Relaxed point defects in MoBrSe (F-43m)

Each is one defect in a periodic cell, named by the atoms that it adds and removes. Nearby atoms may have rearranged, and its site needn't be the most stable one. Unless it was free, the lattice is the bulk crystal's, which may come from another functional.

One interstitial H atom (Br16HMo16Se16, charge -1), loosely relaxed in r2SCAN+rVV10:
49
Lattice="0 10.1668 0 -10.1668 0 0 0 0 10.1668" pbc="T T T"
Br -8.734 3.648 0.66
Mo -9.138 1.002 0.916
Mo -6.089 4.051 0.914
Mo -4.11 6.089 1.02
Mo -1.01 9.188 1.023
Br -6.371 1.29 1.272
Br -3.779 8.868 1.333
Se -1.342 1.432 1.381
Se -3.702 3.707 1.409
Se -6.524 6.418 1.377
Br -1.335 6.422 1.37
Se -8.796 8.777 1.406
H -9.316 4.221 2.638
Br -8.864 1.402 3.693
Se -3.712 1.412 3.681
Br -6.484 3.777 3.684
Se -6.498 8.793 3.683
Se -1.427 3.727 3.795
Br -3.811 6.425 3.79
Se -8.812 6.504 3.789
Br -1.343 8.889 3.786
Mo -6.109 1.024 4.047
Mo -4.109 9.19 4.085
Mo -1.039 6.121 4.167
Mo -9.248 4.16 4.259
Mo -4.117 1.03 6.071
Mo -6.119 9.196 6.072
Mo -1.045 4.135 6.192
Mo -9.219 6.126 6.188
Br -1.349 1.344 6.415
Se -6.515 1.424 6.427
Br -3.788 3.795 6.41
Br -6.422 6.437 6.41
Br -8.874 8.875 6.407
Se -3.735 8.811 6.481
Se -1.45 6.529 6.552
Se -8.833 3.752 6.691
Se -8.774 1.288 8.688
Se -6.374 3.693 8.68
Se -3.691 6.513 8.807
Se -1.433 8.775 8.811
Br -6.413 8.857 8.844
Br -3.777 1.326 8.851
Br -1.35 3.765 8.91
Br -8.851 6.431 8.9
Mo -1.003 0.997 9.155
Mo -4.037 4.114 9.173
Mo -6.081 6.086 9.151
Mo -9.199 9.118 9.172

One interstitial H atom (Br16HMo16Se16, atomic moments summing to 0.9 μB), loosely relaxed in r2SCAN+rVV10:
49
Lattice="0 10.1668 0 -10.1668 0 0 0 0 10.1668" pbc="T T T"
Br -8.742 3.661 0.712
Mo -9.141 1.007 0.924
Mo -6.095 4.059 0.923
Mo -4.105 6.088 1.013
Mo -1.008 9.186 1.015
Br -6.379 1.3 1.284
Br -3.775 8.863 1.327
Se -1.35 1.427 1.381
Se -3.707 3.704 1.407
Se -6.515 6.433 1.373
Br -1.331 6.417 1.361
Se -8.792 8.783 1.404
H -9.379 4.291 2.654
Br -8.878 1.418 3.71
Se -3.716 1.414 3.682
Br -6.505 3.796 3.695
Se -6.499 8.797 3.683
Se -1.446 3.742 3.788
Br -3.808 6.419 3.785
Se -8.83 6.537 3.781
Br -1.342 8.884 3.784
Mo -6.113 1.026 4.053
Mo -1.05 6.13 4.132
Mo -4.109 9.191 4.078
Mo -9.257 4.186 4.279
Mo -4.116 1.021 6.073
Mo -6.112 9.194 6.073
Mo -1.055 4.068 6.193
Mo -9.155 6.128 6.187
Br -1.346 1.325 6.409
Se -6.511 1.421 6.434
Br -3.789 3.785 6.405
Br -6.406 6.429 6.403
Br -8.866 8.872 6.404
Se -1.397 6.471 6.524
Se -3.724 8.799 6.471
Se -8.847 3.754 6.716
Se -8.774 1.299 8.697
Se -6.386 3.694 8.69
Br -3.776 1.32 8.848
Se -3.682 6.497 8.795
Se -1.421 8.769 8.8
Br -6.406 8.854 8.839
Br -1.351 3.757 8.906
Br -8.849 6.43 8.899
Mo -6.076 6.088 9.148
Mo -1.003 0.992 9.156
Mo -4.044 4.102 9.171
Mo -9.19 9.124 9.171

One interstitial H atom (Br32HMo32Se32, charge +1), loosely relaxed in r2SCAN+rVV10:
97
Lattice="-10.1668 0 10.1668 0 10.1668 10.1668 -10.1668 10.1668 0" pbc="T T T"
Se -1.393 1.402 1.393
Se -3.692 3.697 1.392
Se -6.47 6.474 1.39
Se -8.765 8.774 1.396
Se -3.694 1.394 3.693
Se -1.39 3.697 3.692
Se -8.775 6.475 3.694
Se -6.471 8.778 3.692
Br -6.397 3.767 3.767
Br -3.763 6.401 3.764
Br -11.482 8.848 3.766
Br -8.844 11.486 3.763
Mo -9.162 6.086 6.084
Mo -6.084 9.165 6.085
Mo -14.247 11.171 6.083
Mo -11.169 14.249 6.084
Br -3.767 3.768 6.397
Br -6.399 6.401 6.4
Br -8.848 8.849 6.397
Br -11.485 11.486 6.401
Se -6.471 1.393 6.471
Se -8.774 3.696 6.473
Se -11.553 6.477 6.476
Se -1.389 6.475 6.471
Se -13.856 8.781 6.477
Se -3.692 8.778 6.473
Se -6.473 11.557 6.475
Se -8.776 13.86 6.476
Se -8.77 1.4 8.768
Se -6.472 3.697 8.774
Br -8.845 6.401 8.847
Se -13.856 6.478 8.778
Se -3.694 6.475 8.774
Br -16.563 8.849 8.85
Se -11.556 8.779 8.774
Br -6.397 8.848 8.849
Se -1.395 8.775 8.765
Br -13.929 11.486 8.846
Br -3.762 11.486 8.846
Se -8.776 11.56 8.776
Br -11.482 13.933 8.849
Se -6.474 13.86 8.776
Br -8.844 16.569 8.846
Br -11.481 3.767 8.85
Mo -6.084 6.086 9.164
Mo -9.165 9.169 9.166
Mo -11.165 11.168 9.166
Mo -14.248 14.25 9.164
H -10.164 0.003 10.164
Mo -14.246 6.087 11.168
Mo -11.166 9.167 11.166
Mo -19.299 11.202 11.196
Mo -9.165 11.168 11.165
Mo -6.084 14.249 11.168
Mo -16.247 14.253 11.165
Mo -14.252 16.248 11.165
Mo -11.197 19.303 11.197
Br -8.85 3.769 11.481
Br -11.483 6.402 11.484
Br -13.932 8.85 11.481
Br -3.766 8.849 11.481
Br -16.566 11.485 11.484
Br -6.4 11.486 11.485
Br -8.847 13.933 11.482
Br -11.484 16.57 11.485
Se -6.475 6.477 11.554
Se -8.775 8.779 11.557
Se -11.555 11.559 11.556
Se -13.856 13.859 11.556
Se -8.779 6.478 13.856
Br -11.481 8.849 13.933
Se -6.476 8.782 13.856
Br -8.845 11.486 13.93
Se -13.857 11.558 13.857
Br -16.566 13.931 13.93
Se -11.554 13.86 13.856
Br -13.926 16.572 13.927
Mo -11.168 6.087 14.248
Mo -14.246 9.166 14.248
Mo -6.084 11.171 14.248
Mo -9.163 14.25 14.248
Mo -16.245 11.168 14.253
Mo -19.333 14.255 14.252
Mo -11.164 16.248 14.253
Mo -14.252 19.336 14.253
Mo -14.251 11.168 16.246
Mo -11.165 14.253 16.247
Mo -19.333 16.249 16.246
Mo -16.247 19.335 16.247
Br -8.85 8.851 16.563
Br -11.483 11.485 16.567
Br -13.929 13.931 16.567
Br -16.569 16.573 16.57
Mo -11.197 11.201 19.3
Mo -14.251 14.255 19.334
Mo -16.246 16.249 19.334
Mo -19.299 19.304 19.3
